Relaxed crystal structures

Hf4V2O (Fd-3m), relaxed in r2SCAN:
{"group": "Fd-3m", "origin": 2, "cell": {"a": 12.369}, "sites": [["Hf", "48f", 0.9403, 0.125, 0.125], ["Hf", "16d", 0.5, 0.5, 0.5], ["V", "32e", 0.2897, 0.2897, 0.2897], ["O", "16c", 0, 0, 0]]}

ScV2O4 (P3121), relaxed in r2SCAN:
{"group": "P3_121", "cell": {"a": 6.001, "c": 7.324}, "sites": [["Sc", "3a", 0.6923, 0, "1/3"], ["V", "6c", 0.1704, 0.4978, 0.346], ["O", "3b", 0.1918, 0, "5/6"], ["O", "3b", 0.6333, 0, "5/6"], ["O", "6c", 0.1685, 0.514, 0.8421]]}

TiV2O4 (P1), relaxed in r2SCAN:
{"group": "P1", "cell": {"a": 5.84, "b": 5.867, "c": 7.206, "alpha": 89.72, "beta": 89.31, "gamma": 60.43}, "sites": [["Ti", "1a", 0, 0, 0], ["Ti", "1a", 0.3097, 0.3882, 0.336], ["Ti", "1a", 0.63, 0.6816, 0.6705], ["V", "1a", 0.157, 0.1806, 0.6583], ["V", "1a", 0.4689, 0.0222, 0.0106], ["V", "1a", 0.6197, 0.2082, 0.6835], ["V", "1a", 0.799, 0.3748, 0.3209], ["V", "1a", 0.8229, 0.862, 0.3536], ["V", "1a", 0.9758, 0.5329, 0.0057], ["O", "1a", 0.1371, 0.2042, 0.1688], ["O", "1a", 0.1408, 0.6954, 0.1752], ["O", "1a", 0.2908, 0.3444, 0.8388], ["O", "1a", 0.313, 0.8612, 0.8353], ["O", "1a", 0.4797, 0.523, 0.5008], ["O", "1a", 0.483, 0.0325, 0.5043], ["O", "1a", 0.6512, 0.1765, 0.1727], ["O", "1a", 0.6636, 0.7054, 0.1762], ["O", "1a", 0.7976, 0.8613, 0.8411], ["O", "1a", 0.8274, 0.3444, 0.8338], ["O", "1a", 0.9369, 0.0795, 0.5091], ["O", "1a", 0.9732, 0.5215, 0.5006]]}

ScV2O4 (P31), relaxed in r2SCAN:
{"group": "P3_1", "cell": {"a": 6.027, "c": 7.312}, "sites": [["Sc", "3a", 0.1557, 0.4658, 0.346], ["V", "3a", 0.6735, -0.0077, 0.3243], ["V", "3a", 0.6759, 0.5149, 0.3156], ["O", "3a", 0.1907, 0.0104, 0.8175], ["O", "3a", 0.6371, 0.0133, 0.8261], ["O", "3a", 0.1798, 0.5235, 0.8337], ["O", "3a", 0.666, 0.4793, 0.8205]]}

ScV2O4 (Cmmm), relaxed in r2SCAN:
{"group": "Cmmm", "cell": {"a": 5.8, "b": 8.21, "c": 3.148}, "sites": [["Sc", "2a", 0, 0, 0], ["V", "4f", 0.25, 0.25, 0.5], ["O", "4h", 0.2341, 0, 0.5], ["O", "4i", 0, 0.2513, 0]]}

CrV2O4 (P1), relaxed in r2SCAN:
{"group": "P1", "cell": {"a": 5.876, "b": 5.914, "c": 7.118, "alpha": 91.51, "beta": 90.24, "gamma": 119.61}, "sites": [["Cr", "1a", 0, 0, 0], ["Cr", "1a", 0.3026, 0.6793, 0.6685], ["Cr", "1a", 0.6873, 0.3784, 0.3276], ["V", "1a", 0.1669, 0.356, 0.3289], ["V", "1a", 0.3256, 0.1808, 0.658], ["V", "1a", 0.485, 0.9893, 0.0165], ["V", "1a", 0.5069, 0.5174, 0.9775], ["V", "1a", 0.6745, 0.8573, 0.3473], ["V", "1a", 0.8204, 0.1776, 0.6699], ["O", "1a", 0.0076, 0.0446, 0.4939], ["O", "1a", 0.1619, 0.3421, 0.8273], ["O", "1a", 0.1803, 0.8706, 0.832], ["O", "1a", 0.3499, 0.2024, 0.1546], ["O", "1a", 0.3525, 0.667, 0.1656], ["O", "1a", 0.4846, 0.5174, 0.4989], ["O", "1a", 0.4889, 0.9979, 0.5103], ["O", "1a", 0.6302, 0.3043, 0.8429], ["O", "1a", 0.6586, 0.8536, 0.8374], ["O", "1a", 0.8114, 0.6959, 0.1628], ["O", "1a", 0.8323, 0.1694, 0.1746], ["O", "1a", 0.9879, 0.489, 0.506]]}

ZrV2O4 (P3121), relaxed in r2SCAN:
{"group": "P3_121", "cell": {"a": 6.066, "c": 7.462}, "sites": [["Zr", "3a", 0.6822, 0, "1/3"], ["V", "6c", 0.1596, 0.4856, 0.3448], ["O", "3b", 0.176, 0, "5/6"], ["O", "3b", 0.6282, 0, "5/6"], ["O", "6c", 0.179, 0.5207, 0.8382]]}

MnV2O4 (Fd-3m), relaxed in SCAN:
{"group": "Fd-3m", "origin": 2, "cell": {"a": 8.462}, "sites": [["Mn", "8a", 0.125, 0.125, 0.125], ["V", "16d", 0.5, 0.5, 0.5], ["O", "32e", 0.2619, 0.2619, 0.2619]]}

ScV2O4 (R3m), relaxed in r2SCAN:
{"group": "R3m", "cell": {"a": 6.022, "c": 15.058}, "sites": [["Sc", "3a", 0, 0, 0], ["Sc", "3a", 0, 0, 0.3719], ["V", "3a", 0, 0, 0.6234], ["V", "9b", 0.4955, 0.5045, 0.499], ["O", "3a", 0, 0, 0.2384], ["O", "3a", 0, 0, 0.7506], ["O", "9b", 0.1568, 0.8432, 0.0867], ["O", "9b", 0.8394, 0.1606, 0.9145]]}

ScV2O4 (R3m), relaxed in r2SCAN:
{"group": "R3m", "cell": {"a": 6.048, "c": 29.858}, "sites": [["Sc", "3a", 0, 0, 0], ["V", "3a", 0, 0, 0.4997], ["Sc", "3a", 0, 0, 0.1871], ["Sc", "3a", 0, 0, 0.6892], ["V", "3a", 0, 0, 0.312], ["Sc", "3a", 0, 0, 0.8149], ["V", "9b", 0.4958, 0.5042, 0.2502], ["V", "9b", 0.5051, 0.4949, 0.7511], ["O", "3a", 0, 0, 0.1204], ["O", "3a", 0, 0, 0.6226], ["O", "3a", 0, 0, 0.3765], ["O", "3a", 0, 0, 0.8813], ["O", "9b", 0.8447, 0.1553, 0.0448], ["O", "9b", 0.8452, 0.1548, 0.5423], ["O", "9b", 0.1566, 0.8434, 0.4582], ["O", "9b", 0.1609, 0.8391, 0.9573]]}

GaV2O4 (Fd-3m), relaxed in PBEsol:
{"group": "Fd-3m", "origin": 2, "cell": {"a": 8.298}, "sites": [["Ga", "8a", 0.125, 0.125, 0.125], ["V", "16d", 0.5, 0.5, 0.5], ["O", "32e", 0.2539, 0.2539, 0.2539]]}
